Relaxed surfaces of Hf4BN2 (Cmcm)

Miller indices refer to the conventional cell with roughly a = 3.3 Å, b = 10.6 Å, c = 11.1 Å. A slab's termination, or an adsorbate's site, needn't be the most stable one. Unless it was free, the lattice is the bulk crystal's, which may come from another functional.

A (023) slab (12 B, 48 Hf and 24 N atoms), relaxed in RPBE with the first 43 atoms held:
84
Lattice="6.6088 0 0 1.6522 19.4979 0 0 0 24.1375" pbc="T T F"
Hf 1.652 16.443 6.454
Hf 3.233 19.092 6.567
Hf 6.68 19.093 6.568
Hf 3.303 2.318 6.768
Hf 6.61 2.377 6.796
Hf 3.304 5.671 7.206
Hf 6.609 5.682 7.206
N 1.654 7.115 7.391
N 4.955 7.114 7.393
N 3.271 17.097 7.589
N 6.642 17.097 7.588
N 3.305 0.424 7.818
B 1.658 3.697 7.828
B 4.95 3.694 7.827
N 6.609 0.457 7.866
Hf 3.307 8.685 7.999
Hf 6.606 8.69 7.999
N 1.652 10.275 7.97
N 4.957 10.292 7.966
Hf 3.307 11.835 8.33
Hf 6.606 11.836 8.33
B 1.652 13.637 8.302
B 4.956 13.568 8.428
Hf 3.316 15.179 8.876
Hf 6.597 15.179 8.876
Hf 4.957 17.927 8.863
Hf 1.652 18.026 9.009
Hf 1.652 1.207 9.296
Hf 4.957 1.207 9.296
Hf 3.304 3.946 9.619
Hf 6.609 3.946 9.619
Hf 1.652 6.69 9.719
Hf 4.957 6.69 9.719
Hf 1.652 10.022 10.227
Hf 4.957 10.022 10.227
N 3.304 11.557 10.576
N 6.609 11.557 10.576
N 3.304 1.99 10.702
N 6.609 1.99 10.702
B 3.304 8.128 10.718
B 6.609 8.128 10.718
Hf 1.652 13.147 10.819
Hf 4.957 13.147 10.819
N 1.652 4.827 10.948
N 4.957 4.836 10.951
B 3.302 18.153 10.994
B 6.61 18.153 10.994
N 3.307 14.747 11.13
N 6.606 14.747 11.13
Hf 1.652 16.3 11.4
Hf 4.957 16.321 11.38
Hf 3.304 0.15 11.907
Hf 6.608 0.155 11.906
Hf 1.652 2.876 12.013
Hf 4.956 2.873 12.012
Hf 3.313 5.549 12.398
Hf 6.6 5.548 12.398
Hf 1.652 8.26 12.631
Hf 4.956 8.36 12.779
Hf 3.316 11.114 12.763
Hf 6.597 11.114 12.763
B 4.957 12.734 13.221
B 1.652 12.664 13.346
Hf 3.31 14.472 13.321
Hf 6.603 14.473 13.321
N 4.956 16.032 13.647
Hf 3.306 17.637 13.631
Hf 6.607 17.642 13.63
N 1.653 16.047 13.652
B 3.311 3.142 13.798
B 6.602 3.14 13.796
N 1.652 6.347 13.786
N 4.956 6.382 13.841
N 3.27 9.193 14.047
N 6.642 9.193 14.046
N 1.651 19.206 14.238
N 4.958 19.206 14.235
Hf 1.652 1.142 14.428
Hf 4.957 1.154 14.428
Hf 1.651 4.422 14.873
Hf 4.957 4.481 14.903
Hf 3.229 7.209 15.09
Hf 6.684 7.21 15.092
Hf 1.652 9.858 15.182

A (023) slab with Cl added as an adsorbate (12 B, 1 Cl, 48 Hf and 24 N atoms), relaxed in RPBE with the first 43 atoms held:
85
Lattice="6.6088 0 0 1.6522 19.4979 0 0 0 24.1375" pbc="T T F"
Hf 1.652 16.443 6.454
Hf 3.233 19.092 6.567
Hf 6.68 19.093 6.568
Hf 3.303 2.318 6.768
Hf 6.61 2.377 6.796
Hf 3.304 5.671 7.206
Hf 6.609 5.682 7.206
N 1.654 7.115 7.391
N 4.955 7.114 7.393
N 3.271 17.097 7.589
N 6.642 17.097 7.588
N 3.305 0.424 7.818
B 1.658 3.697 7.828
B 4.95 3.694 7.827
N 6.609 0.457 7.866
Hf 3.307 8.685 7.999
Hf 6.606 8.69 7.999
N 1.652 10.275 7.97
N 4.957 10.292 7.966
Hf 3.307 11.835 8.33
Hf 6.606 11.836 8.33
B 1.652 13.637 8.302
B 4.956 13.568 8.428
Hf 3.316 15.179 8.876
Hf 6.597 15.179 8.876
Hf 4.957 17.927 8.863
Hf 1.652 18.026 9.009
Hf 1.652 1.207 9.296
Hf 4.957 1.207 9.296
Hf 3.304 3.946 9.619
Hf 6.609 3.946 9.619
Hf 1.652 6.69 9.719
Hf 4.957 6.69 9.719
Hf 1.652 10.022 10.227
Hf 4.957 10.022 10.227
N 3.304 11.557 10.576
N 6.609 11.557 10.576
N 3.304 1.99 10.702
N 6.609 1.99 10.702
B 3.304 8.128 10.718
B 6.609 8.128 10.718
Hf 1.652 13.147 10.819
Hf 4.957 13.147 10.819
N 1.651 4.831 10.959
N 4.957 4.841 10.961
B 3.302 18.149 10.999
B 6.611 18.147 11
N 3.307 14.743 11.133
N 6.607 14.742 11.133
Hf 1.652 16.297 11.4
Hf 4.956 16.318 11.38
Hf 3.305 0.147 11.903
Hf 6.607 0.151 11.903
Hf 1.652 2.875 12.012
Hf 4.957 2.874 12.01
Hf 6.606 5.55 12.41
Hf 3.307 5.551 12.409
Hf 1.652 8.255 12.627
Hf 4.957 8.351 12.781
Hf 3.324 11.107 12.756
Hf 6.589 11.106 12.755
B 4.956 12.733 13.222
Hf 3.31 14.468 13.325
Hf 6.603 14.468 13.325
B 1.652 12.645 13.378
N 4.956 16.026 13.644
Hf 3.305 17.636 13.627
Hf 6.608 17.639 13.627
N 1.652 16.041 13.651
B 3.304 3.158 13.786
B 6.609 3.155 13.787
N 1.651 6.34 13.803
N 4.957 6.37 13.919
N 3.269 9.198 14.031
N 6.643 9.197 14.031
N 1.651 19.202 14.235
N 4.956 19.203 14.229
Hf 1.651 1.141 14.427
Hf 4.955 1.149 14.425
Hf 1.652 4.437 14.895
Hf 4.956 4.417 14.894
Hf 3.219 7.258 15.127
Hf 6.693 7.26 15.129
Hf 1.652 9.904 15.143
Cl 4.957 7.686 17.02

A (023) slab with Cl added as an adsorbate (12 B, 1 Cl, 48 Hf and 24 N atoms), relaxed in RPBE with the first 43 atoms held:
85
Lattice="6.6088 0 0 1.6522 19.4979 0 0 0 24.1375" pbc="T T F"
Hf 1.652 16.443 6.454
Hf 3.233 19.092 6.567
Hf 6.68 19.093 6.568
Hf 3.303 2.318 6.768
Hf 6.61 2.377 6.796
Hf 3.304 5.671 7.206
Hf 6.609 5.682 7.206
N 1.654 7.115 7.391
N 4.955 7.114 7.393
N 3.271 17.097 7.589
N 6.642 17.097 7.588
N 3.305 0.424 7.818
B 1.658 3.697 7.828
B 4.95 3.694 7.827
N 6.609 0.457 7.866
Hf 3.307 8.685 7.999
Hf 6.606 8.69 7.999
N 1.652 10.275 7.97
N 4.957 10.292 7.966
Hf 3.307 11.835 8.33
Hf 6.606 11.836 8.33
B 1.652 13.637 8.302
B 4.956 13.568 8.428
Hf 3.316 15.179 8.876
Hf 6.597 15.179 8.876
Hf 4.957 17.927 8.863
Hf 1.652 18.026 9.009
Hf 1.652 1.207 9.296
Hf 4.957 1.207 9.296
Hf 3.304 3.946 9.619
Hf 6.609 3.946 9.619
Hf 1.652 6.69 9.719
Hf 4.957 6.69 9.719
Hf 1.652 10.022 10.227
Hf 4.957 10.022 10.227
N 3.304 11.557 10.576
N 6.609 11.557 10.576
N 3.304 1.99 10.702
N 6.609 1.99 10.702
B 3.304 8.128 10.718
B 6.609 8.128 10.718
Hf 1.652 13.147 10.819
Hf 4.957 13.147 10.819
N 1.652 4.827 10.948
N 4.957 4.835 10.947
B 3.302 18.152 10.995
B 6.61 18.152 10.995
N 3.307 14.745 11.128
N 6.606 14.745 11.128
Hf 1.652 16.299 11.398
Hf 4.956 16.318 11.378
Hf 3.304 0.147 11.904
Hf 6.608 0.151 11.905
Hf 1.651 2.875 12.013
Hf 4.957 2.871 12.014
Hf 3.313 5.552 12.397
Hf 6.6 5.551 12.398
Hf 1.653 8.275 12.64
Hf 4.956 8.362 12.789
Hf 3.318 11.11 12.772
Hf 6.595 11.109 12.772
B 4.957 12.734 13.219
B 1.652 12.667 13.319
Hf 3.309 14.475 13.322
Hf 6.604 14.477 13.322
N 4.956 16.032 13.645
Hf 3.305 17.633 13.631
Hf 6.608 17.638 13.63
N 1.653 16.043 13.651
B 3.31 3.141 13.802
B 6.603 3.14 13.798
N 1.652 6.359 13.78
N 4.956 6.387 13.832
N 6.651 9.187 14.05
N 3.263 9.187 14.051
N 1.651 19.204 14.234
N 4.957 19.204 14.228
Hf 1.652 1.14 14.426
Hf 4.957 1.153 14.426
Hf 1.65 4.427 14.873
Hf 4.959 4.48 14.895
Hf 3.224 7.2 15.091
Hf 6.69 7.201 15.094
Hf 1.653 9.875 15.285
Cl 1.654 10.873 17.458
